Relaxed structures from a DFT study of interstitial N at the coincidence interface of Si-terminated CoSi2(111) with Ti(0001)

They can include metastable forms and reference structures, such as a clean host or a free molecule. Learned potentials proposed many of the starting structures, and made any amorphous part.

A periodic cell (Co35NSi70Ti48), relaxed in r2SCAN with the first 33 atoms held:
154
Lattice="9.3964 3.255 0 -7.5171 6.51 0 0 0 24.5495" pbc="T T T"
Ti -2.582 3.976 19.993
Ti -0.262 5.551 19.993
Ti -2.786 6.772 19.993
Ti 3.938 2.813 20.149
Ti 2.344 4.962 20.149
Ti 5.002 5.268 20.149
Ti 0.181 2.94 20.342
Ti -5.064 4.898 20.342
Ti -0.746 8.461 20.342
Ti 1.876 1.006 20.948
Ti 7.598 4.386 20.948
Ti 1.81 7.652 20.948
Si 1.96 3.298 22.224
Si 5.571 3.313 22.224
Si 3.753 6.433 22.224
Si 0.003 0.008 22.316
Si -1.723 3.297 22.284
Si -3.803 6.368 22.284
Si -0.104 6.634 22.284
Co 3.776 2.086 22.809
Co -1.877 5.433 22.825
Co 1.795 5.466 22.809
Co 5.712 5.491 22.809
Co 0.103 2.148 22.915
Co -5.711 5.361 22.915
Co -0.022 8.79 22.915
Si -3.765 4.341 23.73
Si 0.013 4.343 23.73
Si 3.761 4.348 23.66
Si -1.878 7.614 23.73
Si 1.922 1.044 23.759
Si 7.541 4.407 23.759
Si 1.82 7.592 23.759
Si 3.78 2.152 0.64
Si -1.865 5.417 0.64
Si 1.882 5.418 0.639
Si 5.66 5.427 0.64
Si 0.039 2.165 0.686
Si -5.63 5.395 0.687
Si 0.001 8.688 0.685
Co -3.736 4.326 1.441
Co 0.014 4.335 1.439
Co 3.775 4.331 1.373
Co -1.866 7.579 1.439
Co 1.919 1.068 1.451
Co 7.531 4.348 1.451
Co 1.882 7.568 1.452
Si 1.905 3.246 2.204
Si 5.649 3.244 2.201
Si -1.859 3.251 2.216
Si -7.495 6.495 2.209
Si -3.728 6.486 2.219
Si 0.009 6.49 2.217
Si 3.777 6.487 2.209
Si 1.921 1.053 3.746
Si -3.724 4.301 3.745
Si 0.037 4.307 3.741
Si 3.791 4.311 3.709
Si 7.554 4.306 3.746
Si -1.846 7.561 3.74
Si 1.914 7.562 3.748
Co -1.838 3.21 4.512
Co 1.919 3.223 4.503
Co 5.669 3.221 4.499
Co -7.474 6.477 4.502
Co -3.723 6.469 4.514
Co 0.04 6.473 4.512
Co 3.791 6.469 4.512
Si 0.046 2.128 5.281
Si 3.797 2.13 5.264
Si -5.599 5.383 5.28
Si -1.839 5.378 5.257
Si 1.918 5.38 5.293
Si 5.674 5.383 5.275
Si 0.04 8.645 5.251
Si -1.821 3.177 6.804
Si 1.93 3.201 6.801
Si 5.691 3.198 6.8
Si -3.697 6.444 6.804
Si 0.063 6.443 6.805
Si -7.454 6.459 6.794
Si 3.806 6.454 6.811
Co -1.809 5.334 7.549
Co 0.075 8.624 7.541
Co 0.066 2.106 7.592
Co 3.803 2.105 7.569
Co -5.582 5.378 7.59
Co 1.928 5.356 7.621
Co 5.689 5.365 7.584
Si -3.707 4.284 8.341
Si 3.817 4.275 8.336
Si -1.803 7.519 8.272
Si 1.924 1.03 8.389
Si 0.057 4.25 8.396
Si 7.582 4.279 8.354
Si 1.947 7.526 8.354
Si 3.811 2.101 9.805
Si -1.801 5.282 9.794
Si -5.611 5.389 9.833
Si 5.707 5.387 9.838
Si 0.138 8.597 9.79
Si 0.075 2.08 9.869
Si 1.957 5.299 9.89
Co -1.732 7.465 10.539
Co 3.858 4.221 10.703
Co 7.606 4.239 10.694
Co -3.732 4.32 10.687
Co 1.976 7.543 10.725
Co 1.955 1.058 10.796
Co -0.022 4.181 10.788
Si 5.742 3.142 11.056
Si -3.621 6.496 11.107
Si 0.167 6.326 11.238
Si -2.031 3.177 11.448
Si 3.849 6.38 11.367
Si 1.964 3.201 11.497
Si 1.898 9.659 11.493
Ti -5.31 5.463 12.56
Ti -1.827 5.628 12.711
Ti -0.313 8.291 12.684
Ti 4.401 1.872 12.758
Ti -0.236 2.176 12.752
Ti 6.481 4.399 13.161
Ti 3.565 4.496 13.328
Ti 2.1 6.98 13.288
Ti 0.785 4.673 13.364
Ti -3.926 3.476 13.483
Ti 2.041 1.566 13.585
N -1.73 7.367 13.922
Ti 1.784 9.417 14.135
Ti -3.27 6.578 15.097
Ti -1.869 4.007 15.207
Ti -0.388 6.374 15.159
Ti 6.1 2.413 15.278
Ti -5.35 4.744 15.43
Ti 3.246 2.863 15.615
Ti 0.608 3.155 15.556
Ti 7.848 4.569 15.612
Ti 5.151 4.919 15.613
Ti 2.475 5.743 15.63
Ti 1.312 0.735 16.179
Ti 1.437 8.471 16.384
Ti -3.731 3.507 17.455
Ti 4.742 1.726 17.599
Ti 0.844 4.943 17.552
Ti -1.881 5.535 17.594
Ti -1.054 2.759 17.882
Ti 3.687 4.376 17.896
Ti -4.681 6.129 17.948
Ti 0.026 7.503 18.018
Ti 6.6 3.83 18.118
Ti 2.921 7.091 18.137
Ti 1.912 2.309 18.261
Ti -0.011 0.058 18.951

A periodic cell (Co35NSi70Ti48), relaxed in r2SCAN with the first 33 atoms held:
154
Lattice="9.3964 3.255 0 -7.5171 6.51 0 0 0 24.5495" pbc="T T T"
Ti -2.582 3.976 19.993
Ti -0.262 5.551 19.993
Ti -2.786 6.772 19.993
Ti 3.938 2.813 20.149
Ti 2.344 4.962 20.149
Ti 5.002 5.268 20.149
Ti 0.181 2.94 20.342
Ti -5.064 4.898 20.342
Ti -0.746 8.461 20.342
Ti 1.876 1.006 20.948
Ti 7.598 4.386 20.948
Ti 1.81 7.652 20.948
Si 1.96 3.298 22.224
Si 5.571 3.313 22.224
Si 3.753 6.433 22.224
Si 0.003 0.008 22.316
Si -1.723 3.297 22.284
Si -3.803 6.368 22.284
Si -0.104 6.634 22.284
Co 3.776 2.086 22.809
Co -1.877 5.433 22.825
Co 1.795 5.466 22.809
Co 5.712 5.491 22.809
Co 0.103 2.148 22.915
Co -5.711 5.361 22.915
Co -0.022 8.79 22.915
Si -3.765 4.341 23.73
Si 0.013 4.343 23.73
Si 3.761 4.348 23.66
Si -1.878 7.614 23.73
Si 1.922 1.044 23.759
Si 7.541 4.407 23.759
Si 1.82 7.592 23.759
Si 3.764 2.164 0.639
Si -1.879 5.43 0.641
Si 1.867 5.43 0.639
Si 5.645 5.439 0.64
Si 0.023 2.179 0.687
Si -5.646 5.407 0.687
Si -0.014 8.703 0.686
Co -3.753 4.341 1.441
Co 3.758 4.344 1.372
Co -0.002 4.351 1.439
Co -1.885 7.595 1.44
Co 1.9 1.082 1.452
Co 7.513 4.365 1.453
Co 1.862 7.583 1.452
Si -0.001 0.002 2.212
Si -1.878 3.27 2.22
Si 1.884 3.262 2.204
Si 5.629 3.263 2.204
Si -3.749 6.503 2.217
Si -0.014 6.508 2.219
Si 3.757 6.504 2.204
Si 1.877 1.083 3.748
Si -3.762 4.336 3.745
Si -0.002 4.343 3.741
Si 3.752 4.342 3.708
Si 7.514 4.345 3.749
Si -1.888 7.6 3.744
Si 1.87 7.595 3.748
Co -1.878 3.253 4.518
Co 1.878 3.253 4.503
Co 5.627 3.263 4.503
Co 9.393 3.254 4.507
Co -3.765 6.504 4.513
Co -0.009 6.513 4.515
Co 3.75 6.505 4.503
Si -0.001 2.164 5.277
Si 3.754 2.166 5.27
Si -5.645 5.419 5.276
Si -1.886 5.421 5.278
Si 1.871 5.419 5.269
Si 5.631 5.427 5.279
Si -0.008 8.683 5.266
Si 1.87 3.244 6.803
Si -1.883 3.255 6.811
Si 5.628 3.262 6.803
Si -3.764 6.501 6.806
Si -0.02 6.508 6.808
Si 3.741 6.505 6.802
Si 1.876 9.758 6.802
Co -0.01 2.156 7.58
Co 3.755 2.153 7.577
Co -5.64 5.418 7.579
Co -1.891 5.418 7.582
Co 1.846 5.417 7.578
Co 5.631 5.444 7.593
Co -0.01 8.68 7.564
Si 3.75 4.334 8.279
Si 1.865 1.077 8.372
Si -0.029 4.312 8.373
Si 7.5 4.335 8.361
Si -3.771 4.357 8.393
Si -1.873 7.584 8.36
Si 1.876 7.593 8.35
Si -0.034 2.11 9.844
Si 3.76 2.149 9.831
Si -5.646 5.445 9.836
Si -1.906 5.401 9.838
Si 1.875 5.389 9.822
Si 0.028 8.687 9.804
Si 5.632 5.457 9.854
Co 3.734 4.34 10.579
Co 1.836 1.084 10.729
Co -0.093 4.238 10.728
Co 7.488 4.287 10.711
Co -1.795 7.563 10.705
Co 1.899 7.596 10.691
Co -3.775 4.455 10.781
Si 0.122 6.343 11.203
Si 1.889 3.269 11.295
Si 5.543 3.274 11.298
Si 3.778 6.462 11.336
Si -2.078 3.195 11.42
Si -3.692 6.736 11.427
Si 1.834 9.737 11.465
Ti -0.19 8.372 12.525
Ti -5.421 5.475 12.6
Ti -0.15 2.274 12.675
Ti -1.798 5.487 12.709
N 0.128 6.379 13.058
Ti 3.763 4.438 13.218
Ti 2.309 1.655 13.318
Ti 6.798 4.399 13.308
Ti 2.106 6.983 13.305
Ti 1.004 4.551 13.378
Ti 4.904 1.873 13.481
Ti -3.891 3.431 13.454
Ti 1.8 9.549 14.168
Ti -0.333 6.431 15.064
Ti -1.75 3.945 15.187
Ti -3.159 6.289 15.196
Ti -5.249 4.629 15.42
Ti 6.593 2.472 15.496
Ti 0.651 2.972 15.469
Ti 3.264 2.95 15.525
Ti 5.255 4.801 15.59
Ti 2.625 5.687 15.574
Ti 1.766 0.697 15.9
Ti -1.412 1.316 15.867
Ti 1.695 8.474 16.415
Ti -3.634 3.425 17.424
Ti 0.934 4.868 17.491
Ti -2.769 8.144 17.459
Ti -1.776 5.468 17.644
Ti 3.72 4.308 17.896
Ti -1.038 2.752 18
Ti -4.602 6.045 17.953
Ti 0.11 7.484 18.019
Ti 1.931 2.183 18.213
Ti 6.595 3.794 18.181
Ti 2.977 6.968 18.158
Ti 0.003 0.036 18.977

A periodic cell (Co35NSi70Ti48), relaxed in r2SCAN with the first 33 atoms held:
154
Lattice="9.3964 3.255 0 -7.5171 6.51 0 0 0 24.5495" pbc="T T T"
Ti -2.582 3.976 19.993
Ti -0.262 5.551 19.993
Ti -2.786 6.772 19.993
Ti 3.938 2.813 20.149
Ti 2.344 4.962 20.149
Ti 5.002 5.268 20.149
Ti 0.181 2.94 20.342
Ti -5.064 4.898 20.342
Ti -0.746 8.461 20.342
Ti 1.876 1.006 20.948
Ti 7.598 4.386 20.948
Ti 1.81 7.652 20.948
Si 1.96 3.298 22.224
Si 5.571 3.313 22.224
Si 3.753 6.433 22.224
Si 0.003 0.008 22.316
Si -1.723 3.297 22.284
Si -3.803 6.368 22.284
Si -0.104 6.634 22.284
Co 3.776 2.086 22.809
Co -1.877 5.433 22.825
Co 1.795 5.466 22.809
Co 5.712 5.491 22.809
Co 0.103 2.148 22.915
Co -5.711 5.361 22.915
Co -0.022 8.79 22.915
Si -3.765 4.341 23.73
Si 0.013 4.343 23.73
Si 3.761 4.348 23.66
Si -1.878 7.614 23.73
Si 1.922 1.044 23.759
Si 7.541 4.407 23.759
Si 1.82 7.592 23.759
Si 3.743 2.163 0.638
Si -1.899 5.429 0.638
Si 1.847 5.428 0.638
Si 5.625 5.438 0.637
Si 0.002 2.178 0.683
Si -5.668 5.406 0.684
Si -0.035 8.702 0.685
Co 1.874 1.08 1.448
Co -3.777 4.339 1.436
Co -0.027 4.349 1.436
Co 3.735 4.342 1.368
Co 7.488 4.363 1.449
Co -1.909 7.595 1.436
Co 1.838 7.581 1.451
Si -1.907 3.268 2.21
Si 1.856 3.26 2.195
Si 5.601 3.261 2.2
Si 9.366 3.255 2.205
Si -3.778 6.501 2.208
Si -0.043 6.507 2.213
Si 3.73 6.502 2.197
Si 1.819 1.081 3.74
Si -3.819 4.333 3.736
Si -0.06 4.343 3.734
Si 3.701 4.339 3.701
Si 7.459 4.339 3.743
Si -1.945 7.595 3.737
Si 1.814 7.591 3.745
Co -1.939 3.249 4.503
Co 9.334 3.248 4.499
Co 1.818 3.255 4.489
Co 5.572 3.256 4.499
Co -3.83 6.5 4.501
Co -0.07 6.511 4.508
Co 3.694 6.502 4.494
Si 3.69 2.164 5.247
Si -0.063 2.162 5.255
Si -5.71 5.414 5.276
Si -1.953 5.418 5.259
Si 1.81 5.419 5.255
Si 5.569 5.421 5.267
Si -0.069 8.678 5.268
Si -1.972 3.246 6.793
Si 1.775 3.249 6.787
Si 9.304 3.239 6.791
Si 5.542 3.252 6.797
Si -3.864 6.493 6.792
Si -0.11 6.502 6.798
Si 3.66 6.501 6.792
Co 3.647 2.15 7.543
Co -0.103 2.147 7.55
Co -5.74 5.411 7.585
Co -1.995 5.409 7.557
Co 1.76 5.424 7.558
Co 5.546 5.433 7.578
Co -0.093 8.672 7.573
Si -0.118 4.309 8.33
Si 3.657 4.329 8.267
Si -1.984 7.587 8.311
Si 1.761 1.074 8.361
Si -3.875 4.338 8.379
Si 7.408 4.336 8.352
Si 1.781 7.585 8.364
Si -0.151 2.119 9.818
Si 3.641 2.151 9.792
Si -5.766 5.415 9.833
Si -2.043 5.389 9.798
Si 1.768 5.401 9.802
Si -0.08 8.695 9.812
Si 5.523 5.45 9.851
Co 3.612 4.321 10.558
Co -1.962 7.586 10.629
Co 1.698 1.085 10.717
Co -0.186 4.238 10.665
Co 7.392 4.309 10.716
Co 1.786 7.567 10.746
Co -3.892 4.406 10.77
Si -0.11 6.387 11.047
Si 1.798 3.247 11.26
Si 5.442 3.277 11.27
Si -3.846 6.711 11.331
Si -2.13 3.21 11.422
Si 3.652 6.392 11.391
Si 9.219 3.252 11.475
Ti -5.575 5.433 12.539
Ti -0.25 8.286 12.522
Ti -0.142 2.323 12.739
Ti -2.012 5.546 12.665
Ti 0.665 5.04 13.045
N 1.688 3.271 13.143
Ti 3.486 4.271 13.222
Ti 6.765 4.31 13.283
Ti 5.002 1.947 13.422
Ti 5.449 6.64 13.425
Ti 2.563 1.456 13.466
Ti 2.154 7.024 13.462
Ti 1.726 9.549 14.159
Ti -1.633 4.018 15.027
Ti 1.093 3.379 15.159
Ti -0.255 6.433 15.154
Ti -3.101 6.402 15.261
Ti -5.215 4.725 15.39
Ti 6.666 2.479 15.493
Ti 5.26 4.826 15.535
Ti -1.295 1.482 15.69
Ti 3.596 2.602 15.766
Ti 2.547 5.775 15.755
Ti 1.56 0.804 15.948
Ti 1.752 8.573 16.489
Ti -3.55 3.457 17.343
Ti -1.69 5.433 17.59
Ti 1.034 4.623 17.675
Ti -2.409 8.137 17.717
Ti 3.825 4.336 17.851
Ti -4.511 6.078 17.851
Ti -0.972 2.75 17.968
Ti 0.321 7.439 18.076
Ti 6.731 3.838 18.151
Ti 3.135 6.961 18.169
Ti 1.977 2.074 18.322
Ti -7.438 6.52 19.019

A periodic cell (Co35NSi70Ti48), relaxed in r2SCAN with the first 33 atoms held:
154
Lattice="9.3964 3.255 0 -7.5171 6.51 0 0 0 24.5495" pbc="T T T"
Ti -2.582 3.976 19.993
Ti -0.262 5.551 19.993
Ti -2.786 6.772 19.993
Ti 3.938 2.813 20.149
Ti 2.344 4.962 20.149
Ti 5.002 5.268 20.149
Ti 0.181 2.94 20.342
Ti -5.064 4.898 20.342
Ti -0.746 8.461 20.342
Ti 1.876 1.006 20.948
Ti 7.598 4.386 20.948
Ti 1.81 7.652 20.948
Si 1.96 3.298 22.224
Si 5.571 3.313 22.224
Si 3.753 6.433 22.224
Si 0.003 0.008 22.316
Si -1.723 3.297 22.284
Si -3.803 6.368 22.284
Si -0.104 6.634 22.284
Co 3.776 2.086 22.809
Co -1.877 5.433 22.825
Co 1.795 5.466 22.809
Co 5.712 5.491 22.809
Co 0.103 2.148 22.915
Co -5.711 5.361 22.915
Co -0.022 8.79 22.915
Si -3.765 4.341 23.73
Si 0.013 4.343 23.73
Si 3.761 4.348 23.66
Si -1.878 7.614 23.73
Si 1.922 1.044 23.759
Si 7.541 4.407 23.759
Si 1.82 7.592 23.759
Si 3.76 2.17 0.636
Si -1.882 5.436 0.638
Si 1.864 5.437 0.636
Si 5.641 5.446 0.637
Si 0.019 2.185 0.684
Si -5.651 5.415 0.683
Si -0.019 8.71 0.684
Co 1.894 1.089 1.449
Co -3.758 4.349 1.435
Co -0.005 4.358 1.436
Co 3.753 4.351 1.368
Co 7.507 4.373 1.45
Co -1.89 7.603 1.437
Co 1.856 7.593 1.448
Si -0.009 0.011 2.207
Si -1.883 3.28 2.21
Si 1.879 3.27 2.196
Si 5.623 3.271 2.197
Si -3.756 6.513 2.212
Si -0.02 6.518 2.21
Si 3.751 6.513 2.19
Si 1.863 1.098 3.743
Si -3.771 4.356 3.735
Si -0.012 4.361 3.736
Si 3.743 4.357 3.7
Si 7.5 4.362 3.743
Si -1.902 7.616 3.737
Si 1.856 7.613 3.74
Co -1.889 3.276 4.504
Co 1.869 3.27 4.494
Co 5.614 3.276 4.494
Co 9.374 3.271 4.501
Co -3.779 6.524 4.506
Co -0.025 6.533 4.503
Co 3.74 6.525 4.482
Si 1.859 5.442 5.243
Si -0.014 2.185 5.26
Si 3.742 2.185 5.268
Si -5.661 5.438 5.255
Si -1.901 5.444 5.268
Si 5.619 5.446 5.253
Si -0.025 8.701 5.267
Si -1.901 3.286 6.794
Si 1.857 3.275 6.792
Si 5.608 3.284 6.791
Si 9.359 3.276 6.793
Si -3.787 6.529 6.797
Si -0.042 6.537 6.793
Si 3.728 6.535 6.78
Co -5.674 5.448 7.549
Co 1.835 5.458 7.536
Co -0.028 2.189 7.56
Co 3.74 2.178 7.58
Co -1.915 5.452 7.574
Co 5.617 5.467 7.556
Co -0.043 8.699 7.572
Si 1.853 1.101 8.347
Si -0.041 4.358 8.326
Si 3.724 4.363 8.259
Si 7.482 4.357 8.337
Si 1.851 7.628 8.345
Si -3.803 4.384 8.351
Si -1.902 7.612 8.385
Si -0.045 2.148 9.8
Si -5.686 5.472 9.814
Si -1.935 5.479 9.824
Si 1.83 5.465 9.779
Si 5.587 5.46 9.8
Si -0.025 8.702 9.82
Si 3.755 2.152 9.856
Co 3.699 4.38 10.542
Co 1.828 1.093 10.695
Co -0.088 4.326 10.661
Co 7.488 4.336 10.69
Co -3.828 4.469 10.71
Co 1.875 7.658 10.693
Co -1.86 7.592 10.775
Si -2.103 3.26 11.218
Si 1.869 3.277 11.154
Si 5.544 3.321 11.314
Si 0.104 6.415 11.288
Si 3.736 6.49 11.264
Si -0.018 0.086 11.499
Si -3.768 6.626 11.476
Ti -0.218 2.545 12.529
Ti -0.079 8.504 12.539
Ti -5.641 5.33 12.714
Ti -1.726 5.395 12.698
Ti 2.069 1.45 13.246
Ti 4.041 4.598 13.188
Ti -3.748 3.501 13.307
Ti 6.896 4.475 13.317
Ti 1.93 6.73 13.291
Ti 4.798 1.733 13.371
Ti 1.355 4.246 13.515
N 3.205 2.956 13.619
Ti 9.158 3.424 14.174
Ti -3.191 6.051 15.126
Ti -1.858 3.588 15.208
Ti -0.366 5.959 15.21
Ti -0.89 8.612 15.321
Ti 4.218 7.607 15.444
Ti 0.538 2.697 15.555
Ti 3.246 2.829 15.593
Ti 5.554 4.666 15.617
Ti 2.796 5.486 15.652
Ti 1.644 7.851 15.807
Ti -5.725 6.97 15.902
Ti 8.316 3.862 16.503
Ti -2.71 7.962 17.383
Ti 0.925 4.723 17.511
Ti -1.871 5.344 17.623
Ti 5.601 6.536 17.571
Ti 3.806 4.402 17.9
Ti 0.041 7.435 17.904
Ti -1.104 2.638 18.036
Ti -4.589 6.041 17.999
Ti 1.848 2.128 18.189
Ti 6.394 3.72 18.217
Ti 2.804 7.054 18.215
Ti -7.496 6.501 19.01

A slab (Co35NSi70Ti48, net moment 16.8 μB), relaxed in r2SCAN with the first 33 atoms held:
154
Lattice="9.3964 3.255 0 -7.5171 6.51 0 0 0 35.7" pbc="T T F"
Ti -2.58 3.977 13.349
Ti -0.26 5.552 13.349
Ti -2.784 6.773 13.349
Ti 3.94 2.814 13.506
Ti 2.346 4.963 13.506
Ti 5.004 5.27 13.506
Ti 0.183 2.941 13.698
Ti -5.062 4.899 13.698
Ti -0.744 8.462 13.698
Ti 1.878 1.007 14.305
Ti 7.6 4.387 14.305
Ti 1.812 7.653 14.305
Si -1.721 3.299 15.64
Si 1.962 3.299 15.58
Si 5.573 3.314 15.58
Si -3.801 6.369 15.64
Si 3.755 6.434 15.58
Si -0.102 6.635 15.64
Si 0.005 0.009 15.672
Co 3.778 2.088 16.165
Co -1.875 5.434 16.181
Co 1.797 5.467 16.165
Co 5.714 5.493 16.165
Co 0.105 2.149 16.272
Co -5.709 5.362 16.272
Co -0.02 8.791 16.272
Si 3.763 4.349 17.016
Si 1.924 1.046 17.115
Si -3.763 4.343 17.086
Si 0.015 4.344 17.086
Si 7.544 4.408 17.115
Si -1.876 7.615 17.086
Si 1.822 7.593 17.115
Ti 4.755 1.704 6.397
Ti 0.006 7.66 6.382
Ti 3.754 4.379 6.537
Ti 0.983 4.847 6.476
Ti -1.865 5.477 6.456
Ti 5.55 6.579 6.52
Ti 1.877 2.115 6.632
Ti -0.95 2.699 6.571
Ti 6.619 3.94 6.563
Ti -4.767 6.031 6.567
Ti 2.699 7.123 6.683
Ti 9.34 3.267 6.862
N -1.527 7.14 7.587
Ti 0.616 3.31 8.748
Ti -2.213 3.815 8.726
Ti -0.262 6.043 8.73
Ti -3.121 6.59 8.736
Ti 6.292 2.251 8.774
Ti 3.38 2.767 8.785
Ti -5.026 4.39 8.788
Ti 5.339 4.893 8.77
Ti 2.542 5.491 8.803
Ti 1.539 0.622 9.029
Ti -1.283 1.126 9.017
Ti 1.635 8.208 9.136
Ti 4.772 1.748 11.06
Ti 3.762 4.35 11.117
Ti 0.983 4.759 11.076
Ti -1.878 5.421 11.114
Ti 5.499 6.551 11.088
Ti -0.024 7.569 11.227
Ti -0.981 2.739 11.274
Ti -4.672 5.999 11.26
Ti 1.917 2.117 11.484
Ti 6.616 3.855 11.457
Ti 2.731 7.061 11.507
Ti 9.39 3.256 12.134
Si 3.77 2.167 18.545
Si -1.874 5.434 18.546
Si 1.871 5.435 18.545
Si 5.65 5.445 18.545
Si 0.029 2.181 18.59
Si -5.643 5.413 18.59
Si -0.008 8.709 18.59
Co -3.748 4.348 19.35
Co 3.764 4.349 19.28
Co 1.906 1.086 19.363
Co 0.003 4.353 19.35
Co 7.517 4.371 19.363
Co -1.877 7.6 19.35
Co 1.867 7.588 19.363
Si 0.005 0.008 20.119
Si -1.873 3.276 20.13
Si 1.891 3.267 20.111
Si 5.636 3.268 20.111
Si -3.742 6.51 20.13
Si -0.007 6.513 20.13
Si 3.763 6.51 20.111
Si 3.764 4.349 21.619
Si 1.887 1.092 21.662
Si -3.753 4.346 21.656
Si 0.007 4.352 21.656
Si 7.522 4.353 21.662
Si -1.878 7.605 21.657
Si 1.88 7.603 21.662
Co 0.004 0.009 22.416
Co -1.871 3.265 22.428
Co 1.89 3.265 22.409
Co 5.638 3.267 22.409
Co -3.755 6.514 22.427
Co 0.002 6.521 22.427
Co 3.762 6.512 22.409
Si 0.01 2.178 23.174
Si 3.764 2.177 23.172
Si -5.637 5.427 23.174
Si -1.876 5.432 23.181
Si 1.883 5.43 23.172
Si 5.64 5.433 23.172
Si 0 8.692 23.175
Si 0.003 0.005 24.721
Si -1.876 3.262 24.729
Si 1.883 3.261 24.718
Si 5.64 3.261 24.718
Si -3.756 6.514 24.728
Si 0.001 6.516 24.728
Si 3.761 6.514 24.718
Co 0.005 2.176 25.476
Co 3.762 2.175 25.474
Co -5.636 5.427 25.476
Co -1.877 5.43 25.483
Co 1.881 5.429 25.474
Co 5.64 5.43 25.474
Co 0.001 8.686 25.477
Si 1.883 1.087 26.261
Si -3.756 4.342 26.264
Si 0.004 4.343 26.264
Si 3.762 4.343 26.259
Si 7.522 4.344 26.262
Si -1.876 7.6 26.264
Si 1.882 7.598 26.262
Si 0.002 2.174 27.779
Si 3.76 2.174 27.777
Si -5.637 5.428 27.779
Si -1.878 5.429 27.783
Si 1.88 5.43 27.778
Si 5.64 5.429 27.778
Si 0.002 8.685 27.779
Co 1.882 1.086 28.548
Co 3.761 4.343 28.546
Co 7.52 4.343 28.549
Co 1.88 7.597 28.55
Co -3.757 4.341 28.551
Co 0.003 4.342 28.551
Co -1.878 7.598 28.551
Si 0.002 0.003 29.204
Si -1.877 3.258 29.205
Si 1.882 3.256 29.202
Si 5.64 3.259 29.203
Si -3.757 6.512 29.205
Si 0.001 6.513 29.205
Si 3.76 6.512 29.203

A slab (Co35NSi70Ti48, net moment 13.5 μB), relaxed in r2SCAN with the first 33 atoms held:
154
Lattice="9.3964 3.255 0 -7.5171 6.51 0 0 0 35.7" pbc="T T F"
Ti -2.58 3.977 13.349
Ti -0.26 5.552 13.349
Ti -2.784 6.773 13.349
Ti 3.94 2.814 13.506
Ti 2.346 4.963 13.506
Ti 5.004 5.27 13.506
Ti 0.183 2.941 13.698
Ti -5.062 4.899 13.698
Ti -0.744 8.462 13.698
Ti 1.878 1.007 14.305
Ti 7.6 4.387 14.305
Ti 1.812 7.653 14.305
Si -1.721 3.299 15.64
Si 1.962 3.299 15.58
Si 5.573 3.314 15.58
Si -3.801 6.369 15.64
Si 3.755 6.434 15.58
Si -0.102 6.635 15.64
Si 0.005 0.009 15.672
Co 3.778 2.088 16.165
Co -1.875 5.434 16.181
Co 1.797 5.467 16.165
Co 5.714 5.493 16.165
Co 0.105 2.149 16.272
Co -5.709 5.362 16.272
Co -0.02 8.791 16.272
Si 3.763 4.349 17.016
Si 1.924 1.046 17.115
Si -3.763 4.343 17.086
Si 0.015 4.344 17.086
Si 7.544 4.408 17.115
Si -1.876 7.615 17.086
Si 1.822 7.593 17.115
N -1.575 7.027 5.393
Ti -1.917 5.402 6.298
Ti -2.817 8.123 6.307
Ti -0.027 7.549 6.361
Ti 3.778 4.305 6.596
Ti 0.97 4.744 6.59
Ti 5.529 6.516 6.563
Ti 2.723 7.003 6.621
Ti 1.835 2.03 6.675
Ti -0.938 2.642 6.656
Ti 6.628 3.867 6.671
Ti -4.84 5.95 6.661
Ti 1.816 9.74 6.86
Ti -0.352 5.918 8.649
Ti -2.228 3.792 8.708
Ti -3.161 6.481 8.658
Ti -1.298 8.647 8.666
Ti 3.391 2.634 8.763
Ti 5.344 4.826 8.828
Ti 2.515 5.412 8.811
Ti 4.318 7.551 8.815
Ti 0.628 3.197 8.855
Ti 1.521 8.056 8.927
Ti 1.49 0.519 9.097
Ti 8.096 4.271 9.087
Ti 4.797 1.722 11.042
Ti 3.747 4.339 11.127
Ti 0.955 4.782 11.099
Ti -1.879 5.438 11.089
Ti 5.496 6.548 11.1
Ti -0.005 7.554 11.23
Ti -1.001 2.732 11.285
Ti -4.636 6.024 11.285
Ti 1.906 2.128 11.481
Ti 6.596 3.851 11.494
Ti 2.739 7.084 11.472
Ti 0 0.024 12.139
Si 3.77 2.167 18.545
Si -1.874 5.434 18.546
Si 1.871 5.434 18.545
Si 5.65 5.445 18.545
Si 0.029 2.181 18.59
Si -5.643 5.413 18.59
Si -0.009 8.709 18.59
Co -3.749 4.348 19.35
Co 3.763 4.349 19.28
Co 1.906 1.086 19.363
Co 0.002 4.353 19.35
Co 7.517 4.371 19.363
Co -1.877 7.599 19.35
Co 1.867 7.588 19.363
Si 0.005 0.007 20.119
Si -1.873 3.276 20.13
Si 1.891 3.266 20.111
Si 5.636 3.267 20.111
Si -3.743 6.51 20.13
Si -0.007 6.512 20.13
Si 3.763 6.51 20.111
Si 3.763 4.349 21.619
Si 1.886 1.092 21.662
Si -3.753 4.346 21.656
Si 0.007 4.351 21.657
Si 7.522 4.353 21.662
Si -1.878 7.604 21.657
Si 1.88 7.603 21.662
Co 0.004 0.008 22.416
Co -1.871 3.264 22.428
Co 1.89 3.265 22.409
Co 5.637 3.267 22.409
Co -3.756 6.514 22.427
Co 0.001 6.521 22.428
Co 3.762 6.512 22.409
Si 0.009 2.177 23.174
Si 3.763 2.177 23.172
Si -5.637 5.426 23.174
Si -1.876 5.432 23.181
Si 1.882 5.43 23.172
Si 5.64 5.432 23.172
Si 0 8.691 23.175
Si 0.003 0.005 24.721
Si -1.876 3.261 24.729
Si 1.883 3.261 24.718
Si 5.639 3.26 24.718
Si -3.756 6.514 24.728
Si 0.001 6.515 24.728
Si 3.761 6.513 24.718
Co 0.005 2.175 25.476
Co 3.761 2.175 25.474
Co -5.636 5.426 25.476
Co -1.878 5.43 25.483
Co 1.881 5.429 25.474
Co 5.64 5.429 25.474
Co 0.001 8.686 25.477
Si 1.883 1.086 26.261
Si -3.756 4.341 26.264
Si 0.004 4.342 26.264
Si 3.762 4.343 26.259
Si 7.521 4.344 26.262
Si -1.876 7.599 26.264
Si 1.881 7.597 26.262
Si 0.002 2.173 27.779
Si 3.76 2.173 27.777
Si -5.638 5.428 27.779
Si -1.878 5.428 27.783
Si 1.88 5.429 27.778
Si 5.639 5.428 27.778
Si 0.001 8.685 27.779
Co 1.882 1.086 28.548
Co 3.76 4.342 28.546
Co 7.519 4.343 28.549
Co 1.88 7.597 28.55
Co -3.757 4.341 28.551
Co 0.003 4.342 28.551
Co -1.878 7.598 28.551
Si 0.002 0.002 29.204
Si -1.877 3.257 29.205
Si 1.882 3.256 29.202
Si 5.639 3.258 29.203
Si -3.757 6.511 29.205
Si 0.001 6.512 29.205
Si 3.759 6.512 29.203
